Relaxed structures from a DFT study of HNO3 adsorbed on hydroxylated α-Al2O3(0001), with 15.3 bridging OH per nm²

They can include metastable forms and reference structures, such as a clean host or a free molecule. Learned potentials proposed many of the starting structures, and made any amorphous part.

The free adsorbate (HNO3), relaxed in r2SCAN+rVV10:
5
HNO3
O -1.063 -0.722 -0.144
N -0.369 0.257 -0.026
O -0.655 1.413 0
O 1.021 0.01 0.106
H 1.065 -0.959 0.064

A slab (Al49H22NO87), relaxed in r2SCAN+rVV10 with the first 35 atoms held:
159
Lattice="12.5758 0 0 -6.2879 10.891 0 0 0 24" pbc="T T F"
Al 0.001 0 5
Al 8.085 1.556 5
Al 3.594 3.112 5
Al -0.897 4.668 5
Al 7.187 6.224 5
Al 2.696 7.78 5
Al -1.796 9.335 5
O 11.002 0.59 5.137
O 1.299 1.069 5.137
O 3.871 1.453 5.137
O 6.511 2.146 5.137
O 9.383 2.625 5.137
O -0.621 3.009 5.137
O 2.019 3.702 5.137
O 4.892 4.181 5.137
O 7.464 4.565 5.137
O -2.472 5.258 5.137
O 0.401 5.737 5.137
O 2.972 6.121 5.137
O 5.612 6.814 5.137
O -4.091 7.293 5.137
O -1.519 7.677 5.137
O 1.121 8.369 5.137
O 3.994 8.848 5.137
O 6.565 9.233 5.137
O -3.37 9.925 5.137
O -0.498 10.404 5.137
O 2.074 10.789 5.137
Al 5.391 1.038 6.002
Al 0.899 2.594 6.002
Al 8.984 4.149 6.002
Al 4.492 5.705 6.002
Al 0.001 7.261 6.002
Al -4.49 8.817 6.002
Al 3.594 10.373 6.002
Al 2.695 0.517 6.281
Al 10.78 2.074 6.282
Al 6.291 3.631 6.28
Al 1.796 5.188 6.279
Al -2.695 6.743 6.281
Al 5.391 8.299 6.283
Al 0.899 9.855 6.281
O 4.276 0.066 7.279
O 6.79 0.559 7.278
O 9.599 0.932 7.279
O -0.214 1.622 7.282
O 2.297 2.118 7.278
O 5.108 2.49 7.277
O 7.869 3.177 7.281
O 10.382 3.67 7.277
O 0.617 4.045 7.281
O 3.377 4.734 7.28
O 5.889 5.226 7.28
O 8.699 5.599 7.279
O -1.115 6.289 7.277
O 1.401 6.782 7.279
O 4.206 7.154 7.282
O 6.969 7.844 7.281
O -3.093 8.338 7.277
O -0.284 8.712 7.278
O 2.48 9.401 7.28
O 4.993 9.894 7.28
O -4.775 10.269 7.279
Al 3.598 3.111 8.134
Al -0.902 4.666 8.149
Al 0.003 -0.001 8.155
Al 8.088 1.554 8.155
Al 7.189 6.222 8.154
Al 2.694 7.782 8.152
Al -1.798 9.335 8.153
Al 5.394 1.032 8.611
Al 0.896 2.594 8.615
Al 8.979 4.148 8.615
Al 4.494 5.706 8.607
Al -0.007 7.271 8.607
Al -4.493 8.816 8.614
Al 3.593 10.373 8.615
O 3.863 1.668 9.448
O 8.362 0.118 9.465
O 11.188 0.478 9.469
O 1.116 0.967 9.47
O 6.696 2.033 9.467
O 9.2 2.518 9.467
O -0.62 3.235 9.465
O 2.212 3.602 9.477
O 4.703 4.075 9.472
O 7.459 4.787 9.467
O -2.289 5.143 9.466
O 0.205 5.635 9.452
O 2.971 6.333 9.473
O 5.795 6.7 9.47
O 8.298 7.184 9.465
O -1.522 7.9 9.462
O 1.309 8.257 9.464
O 3.81 8.738 9.468
O 6.566 9.457 9.466
O -3.188 9.812 9.467
O -0.682 10.296 9.464
Al 1.764 5.202 10.349
Al 2.693 0.509 10.404
Al 10.783 2.073 10.395
Al 6.299 3.623 10.403
Al -2.695 6.739 10.391
Al 5.398 8.297 10.393
Al 0.901 9.851 10.394
Al 12.554 0.02 10.729
Al 8.066 1.574 10.727
Al 3.596 3.082 10.68
Al -0.919 4.685 10.726
Al 7.167 6.241 10.727
Al 2.683 7.803 10.727
Al -1.818 9.354 10.723
O 6.936 0.443 11.603
O 9.608 1.099 11.569
O -0.421 1.543 11.626
O 2.456 2.022 11.606
O 5.118 2.654 11.555
O 7.668 3.099 11.625
O -2.037 3.557 11.613
O 0.645 4.234 11.56
O 3.266 4.672 11.628
O 6.024 5.115 11.606
H 4.037 5.287 11.605
O 8.705 5.763 11.567
O -1.321 6.21 11.619
O 1.551 6.661 11.575
H -0.581 6.84 11.636
O 4.22 7.311 11.571
O 6.765 7.763 11.626
O -2.95 8.223 11.601
O -0.278 8.876 11.572
O 2.272 9.315 11.631
O 5.139 9.775 11.608
O -4.77 10.445 11.579
O -2.221 10.874 11.619
H 4.816 0.601 11.661
H 0.336 2.152 11.655
H 8.42 3.713 11.653
H 7.52 8.375 11.658
H 3.02 9.936 11.663
H 7.289 0.186 12.458
H 9.776 1.336 12.481
H 2.824 1.812 12.472
H 5.183 2.841 12.494
H -1.672 3.285 12.458
H 0.775 4.445 12.49
H 6.364 4.833 12.459
H 8.879 5.99 12.48
H 1.694 6.501 12.509
H 4.38 7.559 12.482
H -2.592 7.959 12.451
H -0.128 9.144 12.479
H 5.512 9.508 12.451
H -4.598 10.701 12.485
H 2.893 4.621 12.718
O 2.324 4.691 13.839
O 3.61 2.949 14.162
N 2.689 3.66 14.588
O 2.101 3.485 15.628

A slab (Al49H22NO87), relaxed in r2SCAN+rVV10 with the first 35 atoms held:
159
Lattice="12.5758 0 0 -6.2879 10.891 0 0 0 24" pbc="T T F"
Al 0.001 0 5
Al 8.085 1.556 5
Al 3.594 3.112 5
Al -0.897 4.668 5
Al 7.187 6.224 5
Al 2.696 7.78 5
Al -1.796 9.335 5
O 11.002 0.59 5.137
O 1.299 1.069 5.137
O 3.871 1.453 5.137
O 6.511 2.146 5.137
O 9.383 2.625 5.137
O -0.621 3.009 5.137
O 2.019 3.702 5.137
O 4.892 4.181 5.137
O 7.464 4.565 5.137
O -2.472 5.258 5.137
O 0.401 5.737 5.137
O 2.972 6.121 5.137
O 5.612 6.814 5.137
O -4.091 7.293 5.137
O -1.519 7.677 5.137
O 1.121 8.369 5.137
O 3.994 8.848 5.137
O 6.565 9.233 5.137
O -3.37 9.925 5.137
O -0.498 10.404 5.137
O 2.074 10.789 5.137
Al 5.391 1.038 6.002
Al 0.899 2.594 6.002
Al 8.984 4.149 6.002
Al 4.492 5.705 6.002
Al 0.001 7.261 6.002
Al -4.49 8.817 6.002
Al 3.594 10.373 6.002
Al 2.695 0.518 6.281
Al 10.78 2.075 6.282
Al 6.291 3.631 6.28
Al 1.796 5.188 6.28
Al -2.694 6.743 6.28
Al 5.39 8.299 6.282
Al 0.899 9.854 6.281
O 4.276 0.066 7.28
O 6.789 0.559 7.278
O 9.599 0.932 7.279
O -0.215 1.621 7.282
O 2.297 2.117 7.279
O 5.108 2.49 7.277
O 7.869 3.176 7.281
O 10.382 3.67 7.277
O 0.616 4.044 7.281
O 3.377 4.733 7.28
O 5.889 5.226 7.28
O 8.698 5.6 7.278
O -1.116 6.29 7.276
O 1.401 6.782 7.278
O 4.206 7.154 7.282
O 6.969 7.845 7.281
O -3.093 8.339 7.277
O -0.284 8.713 7.278
O 2.48 9.4 7.28
O 4.993 9.893 7.28
O -4.775 10.269 7.279
Al 3.596 3.111 8.136
Al -0.9 4.668 8.149
Al 8.089 1.554 8.153
Al 7.189 6.222 8.153
Al 2.694 7.78 8.154
Al -1.797 9.334 8.152
Al -6.286 10.89 8.154
Al 5.393 1.034 8.61
Al 0.895 2.595 8.615
Al 8.98 4.148 8.613
Al 4.491 5.708 8.609
Al -0.005 7.267 8.608
Al -4.494 8.817 8.613
Al 3.592 10.371 8.615
O 8.361 0.119 9.464
O 11.187 0.478 9.469
O 1.115 0.967 9.469
O 3.866 1.673 9.454
O 6.696 2.033 9.466
O 9.198 2.518 9.467
O -0.621 3.233 9.466
O 2.207 3.599 9.48
O 4.705 4.075 9.471
O 7.461 4.788 9.463
O -2.29 5.143 9.464
O 0.205 5.632 9.45
O 2.971 6.331 9.474
O 5.796 6.7 9.469
O 8.298 7.186 9.465
O -1.523 7.901 9.46
O 1.308 8.257 9.461
O 3.808 8.738 9.469
O 6.565 9.457 9.466
O -3.188 9.813 9.467
O -0.683 10.298 9.465
Al 2.694 0.513 10.395
Al 10.782 2.073 10.395
Al 6.301 3.628 10.392
Al 1.764 5.197 10.372
Al -2.693 6.739 10.389
Al 5.394 8.297 10.392
Al 0.901 9.85 10.39
Al 12.554 0.021 10.728
Al 8.066 1.573 10.725
Al 3.592 3.102 10.686
Al -0.922 4.684 10.723
Al 7.167 6.244 10.726
Al 2.675 7.797 10.731
Al -1.819 9.353 10.724
O 6.935 0.444 11.607
H 4.825 0.594 11.648
O 9.605 1.097 11.569
O -0.423 1.543 11.629
O 2.458 2.021 11.608
O 5.119 2.655 11.559
O 7.663 3.096 11.626
O -2.045 3.556 11.61
O 0.629 4.236 11.579
O 3.231 4.663 11.643
O 6.032 5.113 11.605
H 3.976 5.303 11.608
O 8.706 5.764 11.566
O -1.322 6.21 11.616
O 1.541 6.663 11.573
H -0.574 6.83 11.637
O 4.218 7.31 11.57
O 6.764 7.764 11.627
O -2.948 8.223 11.605
O -0.277 8.878 11.565
O 2.271 9.317 11.629
O 5.139 9.776 11.608
O -4.768 10.445 11.573
O -2.221 10.877 11.622
H 0.325 2.162 11.665
H 8.417 3.71 11.656
H 7.52 8.376 11.654
H 3.022 9.934 11.657
H 7.307 0.167 12.447
H -2.576 7.947 12.446
H 5.514 9.503 12.449
H 9.775 1.341 12.479
H 2.817 1.756 12.459
H 5.303 2.82 12.483
H -1.669 3.29 12.453
H 0.731 4.567 12.48
H 6.391 4.838 12.452
H 8.883 5.995 12.477
H 1.715 6.435 12.492
H 4.376 7.558 12.482
H -0.108 9.109 12.478
H -4.597 10.682 12.484
H 3.104 4.336 12.901
O 3.176 3.934 13.953
O 1.456 5.287 14.159
N 2.228 4.488 14.708
O 2.191 4.169 15.867

A slab (Al49H22NO87), relaxed in r2SCAN+rVV10 with the first 35 atoms held:
159
Lattice="12.5758 0 0 -6.2879 10.891 0 0 0 24" pbc="T T F"
Al 0.001 0 5
Al 8.085 1.556 5
Al 3.594 3.112 5
Al -0.897 4.668 5
Al 7.187 6.224 5
Al 2.696 7.78 5
Al -1.796 9.335 5
O 11.002 0.59 5.137
O 1.299 1.069 5.137
O 3.871 1.453 5.137
O 6.511 2.146 5.137
O 9.383 2.625 5.137
O -0.621 3.009 5.137
O 2.019 3.702 5.137
O 4.892 4.181 5.137
O 7.464 4.565 5.137
O -2.472 5.258 5.137
O 0.401 5.737 5.137
O 2.972 6.121 5.137
O 5.612 6.814 5.137
O -4.091 7.293 5.137
O -1.519 7.677 5.137
O 1.121 8.369 5.137
O 3.994 8.848 5.137
O 6.565 9.233 5.137
O -3.37 9.925 5.137
O -0.498 10.404 5.137
O 2.074 10.789 5.137
Al 5.391 1.038 6.002
Al 0.899 2.594 6.002
Al 8.984 4.149 6.002
Al 4.492 5.705 6.002
Al 0.001 7.261 6.002
Al -4.49 8.817 6.002
Al 3.594 10.373 6.002
Al 2.698 0.519 6.28
Al 10.778 2.076 6.28
Al 6.289 3.631 6.281
Al 1.797 5.188 6.282
Al -2.694 6.742 6.281
Al 5.39 8.297 6.281
Al 0.899 9.854 6.282
O 4.276 0.065 7.281
O 6.789 0.558 7.277
O 9.599 0.932 7.281
O -0.216 1.621 7.281
O 2.296 2.114 7.28
O 5.105 2.488 7.278
O 7.867 3.178 7.277
O 10.383 3.67 7.278
O 0.613 4.043 7.282
O 3.376 4.733 7.281
O 5.889 5.227 7.277
O 8.699 5.601 7.278
O -1.113 6.289 7.28
O 1.399 6.782 7.28
O 4.208 7.157 7.279
O 6.971 7.845 7.28
O -3.092 8.339 7.278
O -0.282 8.711 7.279
O 2.48 9.401 7.282
O 4.992 9.896 7.279
O -4.773 10.269 7.277
Al 0.003 -0.001 8.136
Al 8.083 1.556 8.149
Al 3.596 3.11 8.153
Al -0.899 4.668 8.154
Al 7.186 6.222 8.152
Al 2.696 7.778 8.154
Al -1.792 9.333 8.153
Al 5.387 1.036 8.613
Al 0.898 2.596 8.609
Al 8.977 4.155 8.608
Al 4.489 5.705 8.613
Al -0.001 7.26 8.615
Al -4.488 8.813 8.61
Al 3.59 10.374 8.615
O 8.362 0.121 9.466
O 11.19 0.487 9.48
O 1.112 0.963 9.471
O 3.868 1.676 9.464
O 6.693 2.031 9.464
O 9.187 2.52 9.45
O -0.622 3.219 9.474
O 2.202 3.588 9.469
O 4.705 4.074 9.465
O 7.459 4.789 9.46
O -2.285 5.145 9.461
O 0.215 5.626 9.469
O 2.972 6.345 9.466
O 5.795 6.702 9.467
O 8.299 7.186 9.465
O -1.52 7.898 9.464
O 1.306 8.257 9.469
O 3.81 8.746 9.469
O 6.561 9.453 9.454
O -3.185 9.812 9.466
O -0.683 10.297 9.467
Al 2.708 0.517 10.392
Al 10.747 2.085 10.372
Al 6.289 3.627 10.389
Al 1.801 5.185 10.392
Al -2.692 6.738 10.39
Al 5.389 8.292 10.395
Al 0.901 9.852 10.395
Al 8.061 1.572 10.723
Al 3.574 3.132 10.725
Al -0.918 4.685 10.731
Al 7.164 6.241 10.724
Al 2.672 7.801 10.728
Al -1.815 9.352 10.725
Al 6.287 10.881 10.686
O 6.938 0.444 11.61
O 9.612 1.123 11.579
O -0.362 1.552 11.643
O 2.439 2.001 11.605
H 0.383 2.191 11.606
O 5.113 2.652 11.566
O 7.66 3.098 11.616
O 10.524 3.551 11.574
H 8.409 3.718 11.637
O 0.625 4.198 11.57
O 3.171 4.652 11.627
O 6.035 5.111 11.605
O 8.705 5.766 11.565
O -1.322 6.205 11.629
O 1.546 6.664 11.608
O 4.215 7.333 11.573
O 6.762 7.765 11.622
O -2.946 8.223 11.606
H 7.519 8.373 11.648
O -0.276 8.877 11.569
O 2.272 9.322 11.629
O 5.153 9.8 11.608
O -4.762 10.435 11.559
O -2.218 10.875 11.626
H 4.824 0.598 11.656
H 3.926 5.264 11.655
H -0.571 6.822 11.657
H 3.02 9.941 11.665
H 6.407 4.836 12.446
H 1.921 6.391 12.449
H -2.574 7.947 12.447
H 7.314 0.179 12.453
H 9.714 1.454 12.479
H 2.797 1.726 12.452
H 5.29 2.883 12.477
H -1.878 3.323 12.492
H 0.783 4.446 12.482
H 8.874 5.998 12.478
H 4.385 7.571 12.484
H -0.106 9.12 12.479
H 5.513 9.535 12.459
H -4.578 10.6 12.483
H -0.487 1.225 12.902
O -0.413 0.824 13.954
O 10.438 2.17 14.158
N 11.21 1.37 14.707
O 11.167 1.044 15.864

A slab (Al49H22NO87), relaxed in r2SCAN+rVV10 with the first 35 atoms held:
159
Lattice="12.5758 0 0 -6.2879 10.891 0 0 0 24" pbc="T T F"
Al 0.001 0 5
Al 8.085 1.556 5
Al 3.594 3.112 5
Al -0.897 4.668 5
Al 7.187 6.224 5
Al 2.696 7.78 5
Al -1.796 9.335 5
O 11.002 0.59 5.137
O 1.299 1.069 5.137
O 3.871 1.453 5.137
O 6.511 2.146 5.137
O 9.383 2.625 5.137
O -0.621 3.009 5.137
O 2.019 3.702 5.137
O 4.892 4.181 5.137
O 7.464 4.565 5.137
O -2.472 5.258 5.137
O 0.401 5.737 5.137
O 2.972 6.121 5.137
O 5.612 6.814 5.137
O -4.091 7.293 5.137
O -1.519 7.677 5.137
O 1.121 8.369 5.137
O 3.994 8.848 5.137
O 6.565 9.233 5.137
O -3.37 9.925 5.137
O -0.498 10.404 5.137
O 2.074 10.789 5.137
Al 5.391 1.038 6.002
Al 0.899 2.594 6.002
Al 8.984 4.149 6.002
Al 4.492 5.705 6.002
Al 0.001 7.261 6.002
Al -4.49 8.817 6.002
Al 3.594 10.373 6.002
Al 2.695 0.52 6.279
Al 10.779 2.075 6.281
Al 6.289 3.632 6.282
Al 1.798 5.187 6.281
Al -2.695 6.741 6.281
Al 5.39 8.298 6.282
Al 0.9 9.854 6.28
O 4.276 0.065 7.28
O 6.788 0.558 7.28
O 9.597 0.932 7.278
O -0.217 1.622 7.278
O 2.298 2.114 7.276
O 5.105 2.487 7.28
O 7.868 3.177 7.281
O 10.381 3.671 7.277
O 0.613 4.045 7.277
O 3.378 4.733 7.279
O 5.891 5.226 7.279
O 8.699 5.602 7.28
O -1.114 6.29 7.28
O 1.399 6.783 7.278
O 4.209 7.156 7.279
O 6.972 7.845 7.282
O -3.092 8.341 7.28
O -0.282 8.713 7.278
O 2.479 9.4 7.28
O 4.993 9.894 7.277
O -4.773 10.268 7.281
Al 12.575 -0.001 8.149
Al -1.794 9.335 8.138
Al 8.087 1.555 8.153
Al 3.593 3.112 8.151
Al -0.9 4.667 8.152
Al 7.187 6.222 8.155
Al 2.699 7.777 8.152
Al 5.39 1.04 8.609
Al 0.892 2.6 8.608
Al 8.979 4.15 8.614
Al 4.491 5.703 8.614
Al 0.003 7.258 8.61
Al -4.493 8.818 8.616
Al 3.591 10.372 8.612
O 8.36 0.12 9.464
O 11.184 0.477 9.466
O 1.105 0.966 9.458
O 3.867 1.664 9.464
O 6.695 2.032 9.468
O 9.197 2.519 9.465
O -0.625 3.233 9.461
O 2.205 3.59 9.458
O 4.706 4.069 9.465
O 7.461 4.789 9.467
O -2.29 5.146 9.468
O 0.214 5.63 9.465
O 2.971 6.343 9.462
O 5.798 6.701 9.468
O 8.301 7.19 9.471
O -1.524 7.897 9.457
O 1.306 8.257 9.466
O 3.809 8.742 9.466
O 6.565 9.457 9.466
O -3.183 9.822 9.482
O -0.685 10.299 9.472
Al 2.67 0.535 10.373
Al 10.781 2.073 10.39
Al 6.289 3.627 10.399
Al 1.799 5.183 10.389
Al -2.696 6.736 10.395
Al 5.392 8.295 10.392
Al 0.911 9.853 10.39
Al 12.549 0.016 10.72
Al 8.065 1.578 10.725
Al 3.571 3.13 10.723
Al -0.919 4.686 10.725
Al 7.162 6.241 10.729
Al 2.675 7.796 10.725
Al -1.797 9.326 10.69
O 6.932 0.445 11.608
H 4.865 0.635 11.629
O 9.604 1.098 11.567
O -0.421 1.539 11.622
O 2.448 1.993 11.587
H 0.332 2.156 11.641
O 5.112 2.641 11.559
O 7.662 3.096 11.627
O -2.047 3.555 11.607
O 0.623 4.209 11.563
O 3.167 4.65 11.622
O 6.031 5.109 11.605
O 8.706 5.777 11.573
O -1.323 6.21 11.623
O 1.545 6.667 11.607
H -0.564 6.817 11.649
O 4.216 7.322 11.567
O 6.761 7.764 11.629
O -2.932 8.245 11.613
O -0.269 8.877 11.558
O 2.274 9.32 11.626
O 5.141 9.778 11.61
O -4.761 10.449 11.576
O -2.166 10.883 11.638
H 8.414 3.711 11.656
H 3.922 5.261 11.654
H 7.514 8.377 11.664
H 3.029 9.933 11.655
H 7.308 0.168 12.447
H -1.672 3.281 12.447
H 1.92 6.386 12.445
H 5.515 9.501 12.449
H 9.773 1.341 12.477
H 2.763 1.828 12.486
H 5.24 2.822 12.491
H 0.804 4.429 12.476
H 6.378 4.832 12.456
H 8.872 6.01 12.487
H 4.388 7.552 12.479
H -2.575 7.965 12.46
H -0.082 9.056 12.479
H -4.674 10.73 12.489
H -2.492 10.641 12.896
O -2.729 10.317 13.939
O 3.659 1.61 14.177
N 3.629 0.508 14.733
O 3.645 0.313 15.919

A slab (Al49H22NO87), relaxed in r2SCAN+rVV10 with the first 35 atoms held:
159
Lattice="12.5758 0 0 -6.2879 10.891 0 0 0 24" pbc="T T F"
Al 0.001 0 5
Al 8.085 1.556 5
Al 3.594 3.112 5
Al -0.897 4.668 5
Al 7.187 6.224 5
Al 2.696 7.78 5
Al -1.796 9.335 5
O 11.002 0.59 5.137
O 1.299 1.069 5.137
O 3.871 1.453 5.137
O 6.511 2.146 5.137
O 9.383 2.625 5.137
O -0.621 3.009 5.137
O 2.019 3.702 5.137
O 4.892 4.181 5.137
O 7.464 4.565 5.137
O -2.472 5.258 5.137
O 0.401 5.737 5.137
O 2.972 6.121 5.137
O 5.612 6.814 5.137
O -4.091 7.293 5.137
O -1.519 7.677 5.137
O 1.121 8.369 5.137
O 3.994 8.848 5.137
O 6.565 9.233 5.137
O -3.37 9.925 5.137
O -0.498 10.404 5.137
O 2.074 10.789 5.137
Al 5.391 1.038 6.002
Al 0.899 2.594 6.002
Al 8.984 4.149 6.002
Al 4.492 5.705 6.002
Al 0.001 7.261 6.002
Al -4.49 8.817 6.002
Al 3.594 10.373 6.002
Al 2.695 0.517 6.281
Al 10.78 2.074 6.282
Al 6.291 3.631 6.28
Al 1.796 5.188 6.279
Al -2.695 6.743 6.281
Al 5.391 8.299 6.283
Al 0.899 9.855 6.281
O 4.276 0.066 7.279
O 6.79 0.559 7.278
O 9.599 0.932 7.279
O -0.214 1.622 7.282
O 2.297 2.118 7.278
O 5.108 2.49 7.277
O 7.869 3.177 7.281
O 10.382 3.67 7.277
O 0.617 4.045 7.281
O 3.377 4.734 7.28
O 5.889 5.226 7.28
O 8.699 5.599 7.279
O -1.115 6.289 7.277
O 1.401 6.782 7.279
O 4.206 7.154 7.282
O 6.969 7.844 7.281
O -3.093 8.338 7.277
O -0.284 8.712 7.278
O 2.48 9.401 7.28
O 4.993 9.893 7.28
O -4.775 10.269 7.279
Al 3.598 3.111 8.134
Al -0.902 4.666 8.149
Al 0.003 -0.001 8.155
Al 8.088 1.554 8.155
Al 7.189 6.222 8.154
Al 2.694 7.782 8.152
Al -1.798 9.335 8.153
Al 5.394 1.032 8.611
Al 0.896 2.594 8.615
Al 8.979 4.148 8.615
Al 4.494 5.706 8.607
Al -0.007 7.271 8.607
Al -4.493 8.816 8.614
Al 3.593 10.373 8.615
O 3.863 1.668 9.448
O 8.362 0.118 9.465
O 11.188 0.478 9.469
O 1.116 0.967 9.47
O 6.696 2.033 9.467
O 9.2 2.518 9.467
O -0.62 3.235 9.465
O 2.212 3.602 9.476
O 4.703 4.075 9.472
O 7.459 4.787 9.467
O -2.289 5.143 9.466
O 0.205 5.635 9.452
O 2.971 6.333 9.473
O 5.795 6.699 9.47
O 8.298 7.184 9.465
O -1.522 7.9 9.462
O 1.309 8.257 9.464
O 3.81 8.738 9.468
O 6.566 9.457 9.466
O -3.188 9.812 9.467
O -0.682 10.296 9.464
Al 1.765 5.201 10.349
Al 2.693 0.509 10.404
Al 10.783 2.073 10.395
Al 6.299 3.623 10.403
Al -2.695 6.739 10.391
Al 5.398 8.297 10.393
Al 0.901 9.851 10.394
Al 12.554 0.02 10.729
Al 8.066 1.574 10.727
Al 3.596 3.082 10.68
Al -0.919 4.685 10.726
Al 7.167 6.241 10.727
Al 2.683 7.803 10.727
Al -1.818 9.353 10.723
O 6.936 0.443 11.603
O 9.608 1.099 11.569
O -0.421 1.543 11.627
O 2.456 2.022 11.606
O 5.118 2.653 11.555
O 7.667 3.098 11.625
O -2.038 3.557 11.612
O 0.645 4.234 11.561
O 3.265 4.671 11.628
O 6.024 5.115 11.606
H 4.036 5.288 11.606
O 8.705 5.763 11.567
O -1.321 6.21 11.619
O 1.551 6.661 11.575
H -0.581 6.84 11.636
O 4.22 7.31 11.571
O 6.765 7.763 11.626
O -2.949 8.223 11.601
O -0.278 8.876 11.572
O 2.272 9.315 11.631
O 5.139 9.775 11.608
O -4.77 10.445 11.579
O -2.221 10.874 11.619
H 4.816 0.601 11.661
H 0.336 2.151 11.655
H 8.42 3.713 11.653
H 7.52 8.375 11.658
H 3.02 9.936 11.663
H 7.288 0.186 12.458
H 9.776 1.336 12.481
H 2.823 1.813 12.472
H 5.184 2.84 12.493
H -1.672 3.284 12.457
H 0.773 4.445 12.491
H 6.365 4.832 12.459
H 8.878 5.991 12.48
H 1.695 6.501 12.509
H 4.38 7.558 12.482
H -2.592 7.959 12.451
H -0.127 9.143 12.479
H 5.512 9.508 12.451
H -4.598 10.701 12.485
H 2.89 4.617 12.721
O 2.324 4.686 13.839
O 3.609 2.942 14.157
N 2.692 3.654 14.587
O 2.108 3.479 15.63
